Relaxed surfaces of K2TiSi3O9 (P63/m)

Miller indices refer to the conventional cell with roughly a = 6.8 Å, c = 9.9 Å. A slab's termination, or an adsorbate's site, needn't be the most stable one. Unless it was free, the lattice is the bulk crystal's, which may come from another functional.

A (10-10) slab with OH added as an adsorbate (1 H, 8 K, 37 O, 12 Si and 4 Ti atoms, net moment 1 μB), relaxed in r2SCAN with the first 30 atoms held:
62
Lattice="6.7728 0 0 0 9.9649 0 0 0 27.1236" pbc="T T F"
O 5.114 7.474 6.763
O 0.037 2.491 7.39
K 0.051 5.534 7.424
K 0.051 9.413 7.424
Si 3.746 7.474 7.487
O 2.906 6.145 7.785
O 2.906 8.802 7.785
O 4.578 1.14 8.172
O 4.578 3.842 8.172
Si 5.411 2.491 8.345
Si 1.037 2.491 8.738
O 1.837 1.123 8.935
O 1.837 3.859 8.935
Ti 3.422 0.048 9.262
Ti 3.422 4.934 9.262
O 4.961 6.121 9.514
O 4.961 8.826 9.514
O 6.425 2.491 9.711
O 0.363 7.474 9.811
Si 5.529 7.474 10.142
O 2.474 6.086 10.566
O 2.474 8.861 10.566
O 3.939 1.118 10.812
O 3.939 3.865 10.812
Si 1.705 7.474 10.752
K 6.748 0.536 11.496
K 6.748 4.447 11.496
Si 3.707 2.491 11.592
O 5.367 7.474 11.778
O 2.213 2.491 12.291
O 1.172 7.478 12.332
O 4.785 2.481 12.855
Si 6.45 7.485 13.033
K 3.419 5.519 13.106
K 3.403 9.435 13.12
O 6.216 6.114 13.818
O 6.209 8.862 13.803
Si 1.669 2.494 13.866
O 0.887 1.113 14.041
O 0.888 3.877 14.036
Si 4.624 2.499 14.494
O 3.007 2.491 14.817
O 3.753 7.464 14.892
O 5.176 1.146 15.137
O 5.15 3.885 15.088
Ti 6.72 5.012 15.349
Ti 6.733 9.94 15.357
O 1.551 6.105 15.648
O 1.557 8.837 15.629
Si 2.351 7.47 15.841
Si 4.755 7.47 16.267
O 5.583 8.824 16.45
O 5.58 6.117 16.47
O 0.579 1.122 16.81
O 0.543 3.832 16.788
K 3.28 4.479 17.043
K 3.278 0.47 17.125
O 3.339 7.476 17.205
Si 0.015 2.472 17.46
O 5.121 2.468 17.634
O 0.437 2.448 19.065
H 0.312 3.287 19.515

A (10-10) slab (8 K, 36 O, 12 Si and 4 Ti atoms), relaxed in r2SCAN with the first 30 atoms held:
60
Lattice="6.7728 0 0 0 9.9649 0 0 0 27.1236" pbc="T T F"
O 5.114 7.474 6.763
O 0.037 2.491 7.39
K 0.051 5.534 7.424
K 0.051 9.413 7.424
Si 3.746 7.474 7.487
O 2.906 6.145 7.785
O 2.906 8.802 7.785
O 4.578 1.14 8.172
O 4.578 3.842 8.172
Si 5.411 2.491 8.345
Si 1.037 2.491 8.738
O 1.837 1.123 8.935
O 1.837 3.859 8.935
Ti 3.422 0.048 9.262
Ti 3.422 4.934 9.262
O 4.961 6.121 9.514
O 4.961 8.826 9.514
O 6.425 2.491 9.711
O 0.363 7.474 9.811
Si 5.529 7.474 10.142
O 2.474 6.086 10.566
O 2.474 8.861 10.566
O 3.939 1.118 10.812
O 3.939 3.865 10.812
Si 1.705 7.474 10.752
K 6.748 0.536 11.496
K 6.748 4.447 11.496
Si 3.707 2.491 11.592
O 5.367 7.474 11.778
O 2.213 2.491 12.291
O 1.179 7.543 12.327
O 4.788 2.427 12.863
Si 6.455 7.522 13.03
K 3.367 5.558 13.08
K 3.39 9.404 13.097
O 6.327 6.159 13.825
O 6.159 8.906 13.783
Si 1.671 2.437 13.872
O 0.804 3.765 14.045
O 0.993 0.991 14.057
Si 4.593 2.708 14.467
O 3.022 2.409 14.808
O 4.909 4.205 14.884
O 3.702 7.405 14.906
O 5.477 1.664 15.345
Ti 6.679 4.992 15.371
Ti 0.094 9.834 15.386
O 1.476 8.645 15.704
O 1.601 5.917 15.776
Si 2.353 7.309 15.909
Si 4.745 7.506 16.247
O 5.44 8.945 16.343
O 5.672 6.233 16.482
O 0.105 3.634 16.643
O 0.484 0.992 16.873
Si 6.132 2.195 16.878
O 3.363 7.435 17.236
K 3.544 4.437 17.376
K 3.155 0.442 17.452
O 4.943 2.245 17.892

A (10-10) slab (8 K, 36 O, 12 Si and 4 Ti atoms), relaxed in HSE06+D4 with the first 30 atoms held:
60
Lattice="6.7728 0 0 0 9.9649 0 0 0 27.1236" pbc="T T F"
O 5.114 7.474 6.763
O 0.037 2.491 7.39
K 0.051 5.534 7.424
K 0.051 9.413 7.424
Si 3.746 7.474 7.487
O 2.906 6.145 7.785
O 2.906 8.802 7.785
O 4.578 1.14 8.172
O 4.578 3.842 8.172
Si 5.411 2.491 8.345
Si 1.037 2.491 8.738
O 1.837 1.123 8.935
O 1.837 3.859 8.935
Ti 3.422 0.048 9.262
Ti 3.422 4.934 9.262
O 4.961 6.121 9.514
O 4.961 8.826 9.514
O 6.425 2.491 9.711
O 0.363 7.474 9.811
Si 5.529 7.474 10.142
O 2.474 6.086 10.566
O 2.474 8.861 10.566
O 3.939 1.118 10.812
O 3.939 3.865 10.812
Si 1.705 7.474 10.752
K 6.748 0.536 11.496
K 6.748 4.447 11.496
Si 3.707 2.491 11.592
O 5.367 7.474 11.778
O 2.213 2.491 12.291
O 1.183 7.54 12.32
O 4.789 2.424 12.851
Si 6.463 7.525 13.021
K 3.389 5.571 13.058
K 3.408 9.399 13.078
O 6.335 6.165 13.814
O 6.179 8.913 13.763
Si 1.673 2.447 13.87
O 0.812 3.777 14.038
O 0.997 1.004 14.065
Si 4.594 2.714 14.45
O 3.027 2.43 14.797
O 4.925 4.209 14.85
O 3.681 7.41 14.881
O 5.473 1.667 15.321
Ti 6.675 4.997 15.349
Ti 0.096 9.837 15.369
O 1.466 8.656 15.69
O 1.579 5.933 15.768
Si 2.34 7.318 15.888
Si 4.736 7.508 16.21
O 5.441 8.94 16.296
O 5.655 6.231 16.441
O 0.1 3.641 16.611
O 0.469 0.993 16.846
Si 6.128 2.204 16.846
O 3.361 7.445 17.204
K 3.528 4.435 17.358
K 3.147 0.461 17.462
O 4.938 2.258 17.857

A (10-10) slab with OH added as an adsorbate (1 H, 8 K, 37 O, 12 Si and 4 Ti atoms, net moment 1 μB), relaxed in HSE06+D4 with the first 30 atoms held:
62
Lattice="6.7728 0 0 0 9.9649 0 0 0 27.1236" pbc="T T F"
O 5.114 7.474 6.763
O 0.037 2.491 7.39
K 0.051 5.534 7.424
K 0.051 9.413 7.424
Si 3.746 7.474 7.487
O 2.906 6.145 7.785
O 2.906 8.802 7.785
O 4.578 1.14 8.172
O 4.578 3.842 8.172
Si 5.411 2.491 8.345
Si 1.037 2.491 8.738
O 1.837 1.123 8.935
O 1.837 3.859 8.935
Ti 3.422 0.048 9.262
Ti 3.422 4.934 9.262
O 4.961 6.121 9.514
O 4.961 8.826 9.514
O 6.425 2.491 9.711
O 0.363 7.474 9.811
Si 5.529 7.474 10.142
O 2.474 6.086 10.566
O 2.474 8.861 10.566
O 3.939 1.118 10.812
O 3.939 3.865 10.812
Si 1.705 7.474 10.752
K 6.748 0.536 11.496
K 6.748 4.447 11.496
Si 3.707 2.491 11.592
O 5.367 7.474 11.778
O 2.213 2.491 12.291
O 1.175 7.477 12.326
O 4.788 2.484 12.842
Si 6.456 7.481 13.023
K 3.426 5.525 13.085
K 3.417 9.426 13.094
O 6.228 6.106 13.796
O 6.223 8.859 13.788
Si 1.675 2.492 13.863
O 0.895 1.111 14.036
O 0.895 3.873 14.037
Si 4.631 2.494 14.477
O 3.016 2.491 14.807
O 3.73 7.469 14.863
O 5.181 1.137 15.103
O 5.163 3.875 15.071
Ti 6.717 5.01 15.323
Ti 6.725 9.942 15.329
O 1.535 6.108 15.633
O 1.538 8.838 15.622
Si 2.333 7.473 15.817
Si 4.745 7.473 16.225
O 5.569 6.121 16.416
O 5.571 8.825 16.404
O 0.562 1.128 16.772
O 0.533 3.843 16.763
K 3.279 4.49 17.026
K 3.273 0.466 17.106
O 3.336 7.476 17.169
Si 0.05 2.479 17.448
O 5.148 2.484 17.684
O 0.54 2.443 19.025
H 0.43 3.269 19.495
